Relaxed crystal structures

Rb2SiOS2 (C2/m), relaxed in HSEsol:
{"group": "C2/m", "cell": {"a": 13.451, "b": 6.605, "c": 9.394, "beta": 129.4}, "sites": [["Rb", "4i", 0.0723, 0, 0.3361], ["Rb", "4i", 0.3058, 0, 0.2023], ["Si", "4i", 0.3985, 0, 0.8441], ["O", "4g", 0, 0.3208, 0], ["S", "4i", 0.2214, 0, 0.7847], ["S", "4i", 0.3902, 0, 0.6168]]}

Cu2SiS3 (Cc), relaxed in HSEsol:
{"group": "Cc", "cell": {"a": 6.279, "b": 11.081, "c": 6.242, "beta": 108.06}, "sites": [["Si", "4a", 0, 0.0844, 0], ["Cu", "4a", -0.0225, 0.412, -0.0207], ["Cu", "4a", -0.0222, 0.7553, -0.023], ["S", "4a", 0.3484, 0.0841, 0.095], ["S", "4a", 0.3656, 0.4255, 0.1262], ["S", "4a", 0.3598, 0.7376, 0.096]]}

CdSiAs2 (I-42d), relaxed in HSEsol:
{"group": "I-42d", "cell": {"a": 5.854, "c": 10.895}, "sites": [["Cd", "4a", 0, 0, 0], ["Si", "4b", 0, 0, 0.5], ["As", "8d", 0.2891, 0.25, 0.125]]}

MgSiAs2 (I-42d), relaxed in HSEsol:
{"group": "I-42d", "cell": {"a": 5.89, "c": 10.59}, "sites": [["Mg", "4a", 0, 0, 0], ["Si", "4b", 0, 0, 0.5], ["As", "8d", 0.2875, 0.25, 0.125]]}

BaAg2SiSe4 (I-42m), relaxed in HSEsol:
{"group": "I-42m", "cell": {"a": 7.011, "c": 8.269}, "sites": [["Ba", "2a", 0, 0, 0], ["Ag", "4d", 0, 0.5, 0.25], ["Si", "2b", 0, 0, 0.5], ["Se", "8i", 0.1885, 0.1885, 0.346]]}

Cu2SiSe3 (Cmc21), relaxed in HSEsol:
{"group": "Cmc2_1", "cell": {"a": 11.509, "b": 6.675, "c": 6.352}, "sites": [["Cu", "8b", 0.1621, 0.3393, 0], ["Si", "4a", 0, 0.1672, 0.4716], ["Se", "8b", 0.1635, 0.3215, 0.3743], ["Se", "4a", 0, 0.1614, 0.8456]]}

Cu2CdSiSe4 (I-42m), relaxed in HSEsol:
{"group": "I-42m", "cell": {"a": 5.681, "c": 10.857}, "sites": [["Cd", "2a", 0, 0, 0], ["Si", "2b", 0, 0, 0.5], ["Cu", "4d", 0, 0.5, 0.25], ["Se", "8i", 0.2768, 0.2768, 0.1301]]}

Cu2CdSiSe4 (I-4), relaxed in HSEsol:
{"group": "I-4", "cell": {"a": 5.612, "c": 11.19}, "sites": [["Cu", "2a", 0, 0, 0], ["Cu", "2c", 0, 0.5, 0.25], ["Si", "2b", 0, 0, 0.5], ["Cd", "2d", 0, 0.5, 0.75], ["Se", "8g", 0.2456, 0.278, 0.1145]]}

Ag2SiSe3 (Cc), relaxed in HSEsol:
{"group": "Cc", "cell": {"a": 6.627, "b": 12.722, "c": 6.573, "beta": 92.43}, "sites": [["Si", "4a", 0, 0.0739, 0], ["Ag", "4a", -0.1173, 0.3695, -0.1264], ["Ag", "4a", 0.0069, 0.7632, 0.0312], ["Se", "4a", 0.3353, 0.0682, 0.0028], ["Se", "4a", 0.3466, 0.4375, 0.1764], ["Se", "4a", 0.3872, 0.7243, 0.1353]]}

Mg2GeSiAs4 (I-4), relaxed in HSEsol:
{"group": "I-4", "cell": {"a": 5.91, "c": 10.786}, "sites": [["Mg", "2a", 0, 0, 0], ["Mg", "2c", 0, 0.5, 0.25], ["Si", "2b", 0, 0, 0.5], ["Ge", "2d", 0, 0.5, 0.75], ["As", "8g", 0.282, 0.2554, 0.1221]]}
